Relaxed structures from a DFT study of AlI2 adsorbed on Al-terminated γ-TiAl(110)

They can include metastable forms and reference structures, such as a clean host or a free molecule. Learned potentials proposed many of the starting structures, and made any amorphous part.

A slab (Al49I2Ti36), relaxed in rev-vdW-DF2 with the first 48 atoms held:
87
Lattice="12.1905 0 0 -4.0635 11.2331 0 0 0 25" pbc="T T F"
Al 0 1.404 6
Al 4.064 1.404 6
Al 8.127 1.404 6
Al 0 4.212 6
Al 4.064 4.212 6
Al 8.127 4.212 6
Al 0 7.021 6
Al 4.064 7.021 6
Al 8.127 7.021 6
Al 0 9.829 6
Al 4.064 9.829 6
Al 8.127 9.829 6
Ti 2.032 0 7.404
Ti 6.095 0 7.404
Ti 10.159 0 7.404
Ti 2.032 2.808 7.404
Ti 6.095 2.808 7.404
Ti 10.159 2.808 7.404
Ti -2.032 5.617 7.404
Ti 2.032 5.617 7.404
Ti 6.095 5.617 7.404
Ti -2.032 8.425 7.404
Ti 2.032 8.425 7.404
Ti 6.095 8.425 7.404
Al 0 1.404 8.808
Al 4.064 1.404 8.808
Al 8.127 1.404 8.808
Al 0 4.212 8.808
Al 4.064 4.212 8.808
Al 8.127 4.212 8.808
Al 0 7.021 8.808
Al 4.064 7.021 8.808
Al 8.127 7.021 8.808
Al 0 9.829 8.808
Al 4.064 9.829 8.808
Al 8.127 9.829 8.808
Ti 2.032 0 10.212
Ti 6.095 0 10.212
Ti 10.159 0 10.212
Ti 2.032 2.808 10.212
Ti 6.095 2.808 10.212
Ti 10.159 2.808 10.212
Ti -2.032 5.617 10.212
Ti 2.032 5.617 10.212
Ti 6.095 5.617 10.212
Ti -2.032 8.425 10.212
Ti 2.032 8.425 10.212
Ti 6.095 8.425 10.212
Al 0.005 1.405 11.644
Al 4.069 1.412 11.64
Al 8.125 1.393 11.621
Al -0.006 4.205 11.639
Al 4.058 4.212 11.644
Al 8.13 4.224 11.621
Al -0.002 7.017 11.633
Al 4.06 7.009 11.642
Al 8.131 7.034 11.633
Al 0.002 9.832 11.633
Al 4.06 9.816 11.633
Al 8.131 9.841 11.642
Ti 6.148 2.811 13.027
Ti 10.106 2.805 13.026
Ti 10.149 5.623 13.038
Ti 2.025 8.397 13.044
Ti 6.095 8.425 13.049
Ti -2.025 8.453 13.044
Ti 2.041 11.226 13.038
Ti 2.064 0.03 13.074
Ti 2.031 2.808 13.095
Ti 1.999 5.586 13.075
Ti 6.126 5.621 13.052
Ti 6.065 11.228 13.052
Al -0.085 1.402 14.355
Al 4.194 1.397 14.449
Al 8.112 1.396 14.373
Al -0.131 4.22 14.449
Al 4.148 4.214 14.356
Al 8.143 4.221 14.373
Al -0.022 7.023 14.358
Al 4.068 7.002 14.367
Al 8.141 7.04 14.364
Al 0.022 9.827 14.358
Al 4.05 9.81 14.364
Al 8.123 9.848 14.367
Al 2.032 2.809 15.67
I 3.692 1.58 17.355
I 0.367 4.036 17.354

A slab (Al49I2Ti36), relaxed in rev-vdW-DF2 with the first 48 atoms held:
87
Lattice="12.1905 0 0 -4.0635 11.2331 0 0 0 25" pbc="T T F"
Al 0 1.404 6
Al 4.064 1.404 6
Al 8.127 1.404 6
Al 0 4.212 6
Al 4.064 4.212 6
Al 8.127 4.212 6
Al 0 7.021 6
Al 4.064 7.021 6
Al 8.127 7.021 6
Al 0 9.829 6
Al 4.064 9.829 6
Al 8.127 9.829 6
Ti 2.032 0 7.404
Ti 6.095 0 7.404
Ti 10.159 0 7.404
Ti 2.032 2.808 7.404
Ti 6.095 2.808 7.404
Ti 10.159 2.808 7.404
Ti -2.032 5.617 7.404
Ti 2.032 5.617 7.404
Ti 6.095 5.617 7.404
Ti -2.032 8.425 7.404
Ti 2.032 8.425 7.404
Ti 6.095 8.425 7.404
Al 0 1.404 8.808
Al 4.064 1.404 8.808
Al 8.127 1.404 8.808
Al 0 4.212 8.808
Al 4.064 4.212 8.808
Al 8.127 4.212 8.808
Al 0 7.021 8.808
Al 4.064 7.021 8.808
Al 8.127 7.021 8.808
Al 0 9.829 8.808
Al 4.064 9.829 8.808
Al 8.127 9.829 8.808
Ti 2.032 0 10.212
Ti 6.095 0 10.212
Ti 10.159 0 10.212
Ti 2.032 2.808 10.212
Ti 6.095 2.808 10.212
Ti 10.159 2.808 10.212
Ti -2.032 5.617 10.212
Ti 2.032 5.617 10.212
Ti 6.095 5.617 10.212
Ti -2.032 8.425 10.212
Ti 2.032 8.425 10.212
Ti 6.095 8.425 10.212
Al -0.001 1.404 11.647
Al 4.063 1.395 11.612
Al 8.129 1.402 11.646
Al -0.006 4.207 11.637
Al 4.067 4.228 11.618
Al 8.129 4.208 11.635
Al -0.004 7.006 11.638
Al 4.07 7.034 11.636
Al 8.124 7.019 11.641
Al -0.003 9.811 11.624
Al 4.071 9.841 11.648
Al 8.123 9.839 11.646
Ti 2.091 2.811 13.014
Ti 6.042 2.808 13.01
Ti 2.051 5.615 13.048
Ti 6.089 5.626 13.046
Ti -2.031 8.399 13.043
Ti 2.023 8.415 13.041
Ti -1.999 11.222 13.03
Ti 1.992 11.22 13.033
Ti 10.167 0.048 13.138
Ti 10.153 2.793 13.123
Ti 10.146 5.59 13.06
Ti 6.103 8.459 13.062
Al 0.067 4.197 14.346
Al 0.186 1.389 14.446
Al 4.063 1.397 14.371
Al 7.944 1.385 14.444
Al 4.071 4.218 14.365
Al 8.054 4.198 14.351
Al 0.005 6.997 14.367
Al 4.067 7.034 14.363
Al 8.118 7.013 14.373
Al -0.006 9.808 14.364
Al 4.036 9.835 14.364
Al 8.161 9.833 14.371
Al 10.158 2.491 15.668
I 0 1.995 17.351
I 8.131 1.981 17.352

A slab (Al49I2Ti36), relaxed in rev-vdW-DF2 with the first 48 atoms held:
87
Lattice="12.1905 0 0 -4.0635 11.2331 0 0 0 25" pbc="T T F"
Al 0 1.404 6
Al 4.064 1.404 6
Al 8.127 1.404 6
Al 0 4.212 6
Al 4.064 4.212 6
Al 8.127 4.212 6
Al 0 7.021 6
Al 4.064 7.021 6
Al 8.127 7.021 6
Al 0 9.829 6
Al 4.064 9.829 6
Al 8.127 9.829 6
Ti 2.032 0 7.404
Ti 6.095 0 7.404
Ti 10.159 0 7.404
Ti 2.032 2.808 7.404
Ti 6.095 2.808 7.404
Ti 10.159 2.808 7.404
Ti -2.032 5.617 7.404
Ti 2.032 5.617 7.404
Ti 6.095 5.617 7.404
Ti -2.032 8.425 7.404
Ti 2.032 8.425 7.404
Ti 6.095 8.425 7.404
Al 0 1.404 8.808
Al 4.064 1.404 8.808
Al 8.127 1.404 8.808
Al 0 4.212 8.808
Al 4.064 4.212 8.808
Al 8.127 4.212 8.808
Al 0 7.021 8.808
Al 4.064 7.021 8.808
Al 8.127 7.021 8.808
Al 0 9.829 8.808
Al 4.064 9.829 8.808
Al 8.127 9.829 8.808
Ti 2.032 0 10.212
Ti 6.095 0 10.212
Ti 10.159 0 10.212
Ti 2.032 2.808 10.212
Ti 6.095 2.808 10.212
Ti 10.159 2.808 10.212
Ti -2.032 5.617 10.212
Ti 2.032 5.617 10.212
Ti 6.095 5.617 10.212
Ti -2.032 8.425 10.212
Ti 2.032 8.425 10.212
Ti 6.095 8.425 10.212
Al 0.001 1.414 11.621
Al 4.068 1.404 11.643
Al 8.129 1.397 11.641
Al 0.004 4.222 11.631
Al 4.066 4.209 11.643
Al 8.123 4.205 11.634
Al 0.003 7.027 11.634
Al 4.062 7.026 11.643
Al 8.123 7.011 11.631
Al -0.003 9.835 11.639
Al 4.059 9.83 11.644
Al 8.127 9.819 11.621
Ti 1.982 0.001 13.024
Ti 10.213 -0.001 13.028
Ti 2.012 2.815 13.048
Ti 10.174 2.81 13.04
Ti -2.032 5.615 13.034
Ti -2.046 8.421 13.039
Ti 6.091 0 13.095
Ti 6.111 2.781 13.076
Ti 2.032 5.635 13.052
Ti 6.096 5.599 13.053
Ti 6.116 8.42 13.05
Ti 2.014 8.451 13.076
Al -0.006 1.412 14.372
Al 3.977 1.407 14.358
Al 8.252 1.412 14.445
Al -0.004 4.223 14.362
Al 4.053 4.205 14.373
Al 8.143 4.212 14.355
Al -0.017 7.02 14.354
Al 4.073 7.03 14.374
Al 8.132 7.01 14.363
Al -0.126 9.819 14.446
Al 4.148 9.828 14.358
Al 8.138 9.821 14.372
Al 6.094 0.001 15.671
I 7.751 1.241 17.355
I 0.367 9.999 17.355

A slab (Al49I2Ti36), relaxed in rev-vdW-DF2 with the first 48 atoms held:
87
Lattice="12.1905 0 0 -4.0635 11.2331 0 0 0 25" pbc="T T F"
Al 0 1.404 6
Al 4.064 1.404 6
Al 8.127 1.404 6
Al 0 4.212 6
Al 4.064 4.212 6
Al 8.127 4.212 6
Al 0 7.021 6
Al 4.064 7.021 6
Al 8.127 7.021 6
Al 0 9.829 6
Al 4.064 9.829 6
Al 8.127 9.829 6
Ti 2.032 0 7.404
Ti 6.095 0 7.404
Ti 10.159 0 7.404
Ti 2.032 2.808 7.404
Ti 6.095 2.808 7.404
Ti 10.159 2.808 7.404
Ti -2.032 5.617 7.404
Ti 2.032 5.617 7.404
Ti 6.095 5.617 7.404
Ti -2.032 8.425 7.404
Ti 2.032 8.425 7.404
Ti 6.095 8.425 7.404
Al 0 1.404 8.808
Al 4.064 1.404 8.808
Al 8.127 1.404 8.808
Al 0 4.212 8.808
Al 4.064 4.212 8.808
Al 8.127 4.212 8.808
Al 0 7.021 8.808
Al 4.064 7.021 8.808
Al 8.127 7.021 8.808
Al 0 9.829 8.808
Al 4.064 9.829 8.808
Al 8.127 9.829 8.808
Ti 2.032 0 10.212
Ti 6.095 0 10.212
Ti 10.159 0 10.212
Ti 2.032 2.808 10.212
Ti 6.095 2.808 10.212
Ti 10.159 2.808 10.212
Ti -2.032 5.617 10.212
Ti 2.032 5.617 10.212
Ti 6.095 5.617 10.212
Ti -2.032 8.425 10.212
Ti 2.032 8.425 10.212
Ti 6.095 8.425 10.212
Al 0.003 1.41 11.634
Al 4.061 1.408 11.643
Al 8.123 1.395 11.631
Al -0.002 4.22 11.64
Al 4.059 4.213 11.643
Al 8.126 4.202 11.621
Al 0.005 7.02 11.644
Al 4.066 7.014 11.64
Al 8.127 7.031 11.621
Al 0.002 9.825 11.643
Al 4.06 9.823 11.634
Al 8.131 9.838 11.631
Ti 10.159 0 13.034
Ti 6.115 2.801 13.049
Ti 10.145 2.805 13.039
Ti 6.147 5.615 13.025
Ti 10.105 5.617 13.026
Ti -2.052 8.43 13.05
Ti 6.109 8.428 13.039
Ti 2.031 0.018 13.052
Ti 2.016 2.835 13.076
Ti 2.034 5.616 13.095
Ti 2.049 8.398 13.076
Ti 2.032 11.215 13.053
Al -0.016 1.405 14.354
Al 4.073 1.412 14.374
Al 8.132 1.394 14.362
Al -0.126 4.204 14.444
Al 4.149 4.21 14.358
Al 8.135 4.204 14.372
Al -0.086 7.022 14.358
Al 4.19 7.029 14.445
Al 8.117 7.028 14.372
Al -0.01 9.82 14.374
Al 4.081 9.829 14.354
Al 8.122 9.839 14.363
Al 2.032 5.617 15.672
I 0.377 4.373 17.355
I 3.692 6.858 17.354
